Relaxed structures: ScCoH3

One point defect at a time was put into ScCoH3: H vacancy (4-fold site); Sc vacancy; H interstitial. The perfect cell has 40 atoms. Its lattice was held, and the atoms relaxed.

A neutral H vacancy (4-fold site) in ScCoH3 (Cmcm), 40-atom cell, relaxed in PBEsol:
39
Lattice="-1.7202 5.153 -4.2226 1.7202 -5.153 -4.2226 -5.1606 -5.153 0" pbc="T T T"
H -5.163 -4.367 -7.387
Co -3.44 -4.345 -7.379
Sc 0.029 -1.346 -7.413
H -1.711 -1.923 -6.358
H -3.443 -3.225 -6.316
H 0.003 -3.232 -6.316
H -5.163 -1.952 -6.266
Co -3.438 -5.983 -5.285
H -1.723 -5.948 -5.279
Sc -5.159 -3.815 -5.275
Sc -1.727 -3.809 -5.279
Co -5.164 -0.78 -5.252
H -3.452 -0.795 -5.261
Co -1.711 -0.816 -5.282
H 0.006 -0.798 -5.277
Sc -3.446 1.331 -5.277
H -3.479 -3.154 -4.279
H -1.72 -8.388 -4.23
H -3.438 -7.086 -4.203
H 0.005 -3.23 -4.243
H -1.707 -1.911 -4.198
H -1.69 1.945 -4.241
H -3.452 3.233 -4.198
H -5.152 -4.374 -3.175
H -1.729 -4.364 -3.178
Co -3.442 -4.304 -3.227
Co -0.004 -4.339 -3.172
Sc -3.468 -1.346 -3.194
H -3.437 0.79 -3.167
Co -1.715 0.822 -3.174
Sc -1.741 -6.491 -3.138
Sc 0.02 -1.344 -3.139
H -3.439 -3.239 -2.109
H -0.003 -3.239 -2.094
H -5.159 -1.933 -2.147
H -1.73 -1.925 -2.135
Sc -5.151 -3.831 -1.058
Co -1.729 -0.82 -1.058
H 0.008 -0.804 -1.039

A neutral Sc vacancy in ScCoH3 (Cmcm), 40-atom cell, relaxed in PBEsol:
39
Lattice="-1.7202 5.153 -4.2226 1.7202 -5.153 -4.2226 -5.1606 -5.153 0" pbc="T T T"
H -5.163 -4.368 -7.414
Co -3.432 -4.345 -7.385
Sc 0.026 -1.342 -7.377
H -1.718 -1.921 -6.37
H 0.122 -3.364 -6.262
H -3.448 -3.213 -6.327
H -5.173 -1.899 -6.339
Co -3.443 -5.897 -5.278
H -1.709 -5.892 -5.278
Sc -5.168 -3.804 -5.278
Sc -1.693 -3.767 -5.278
Co -5.161 -0.77 -5.278
H -3.449 -0.771 -5.278
Co -1.724 -0.825 -5.278
H -0.004 -0.78 -5.278
Sc -3.468 1.373 -5.278
H -1.83 -8.472 -4.305
H -3.452 -7.09 -4.312
H 0.122 -3.364 -4.295
H -3.448 -3.213 -4.23
H -5.173 -1.899 -4.218
H -1.718 -1.921 -4.186
H -1.724 1.945 -4.222
H -3.416 3.272 -4.216
Sc -1.747 -6.539 -3.211
H -1.723 -4.383 -3.166
Co -3.432 -4.345 -3.171
Sc 0.026 -1.342 -3.18
H -3.443 0.77 -3.168
Co -1.731 0.785 -3.19
H -5.163 -4.368 -3.143
Co -0.011 -4.368 -3.144
Sc -3.467 -1.386 -3.123
H -0.004 -3.208 -2.112
H -1.695 -1.881 -2.118
H -3.55 -3.319 -2.029
H -5.172 -1.937 -2.021
Co -1.709 -0.757 -1.056
H 0.01 -0.632 -1.056

A neutral H interstitial in ScCoH3 (Cmcm), 40-atom cell, spin-polarized, relaxed in PBEsol:
41
Lattice="-1.7202 5.153 -4.2226 1.7202 -5.153 -4.2226 -5.1606 -5.153 0" pbc="T T T"
Co -3.438 -4.244 -7.478
H -5.153 -4.349 -7.417
Sc 0.002 -1.344 -7.401
H -3.434 -3.166 -6.356
H -2.968 -5.167 -6.346
H -0.005 -3.234 -6.33
H -5.156 -1.924 -6.335
H -1.699 -1.932 -6.35
Sc -5.16 -3.818 -5.272
Sc -1.695 -3.824 -5.269
Co -5.156 -0.811 -5.27
H -3.425 -0.789 -5.277
Co -1.699 -0.825 -5.278
H 0.007 -0.818 -5.257
Sc -3.426 1.334 -5.31
Co -3.449 -6.071 -5.2
H -1.679 -6.012 -5.224
H -1.727 -8.312 -4.339
H -3.427 -3.245 -4.268
H -1.709 1.925 -4.256
H 0.006 -3.239 -4.243
H -5.148 -1.918 -4.188
H -1.704 -1.941 -4.206
H -3.425 3.223 -4.202
H -3.451 -7.155 -4.117
Sc -1.707 -6.492 -3.15
H -5.158 -4.37 -3.179
Co -3.433 -4.351 -3.185
H -1.708 -4.372 -3.178
Co 0.016 -4.348 -3.171
Sc -3.414 -1.349 -3.191
Co -1.716 0.813 -3.182
H -3.403 0.85 -3.236
Sc -0.001 -1.344 -3.147
H -3.434 -3.239 -2.119
H 0.019 -3.234 -2.101
H -5.156 -1.999 -2.095
H -1.721 -1.935 -2.131
Sc -5.163 -3.828 -1.078
Co -1.711 -0.825 -1.055
H 0.004 -0.8 -1.052
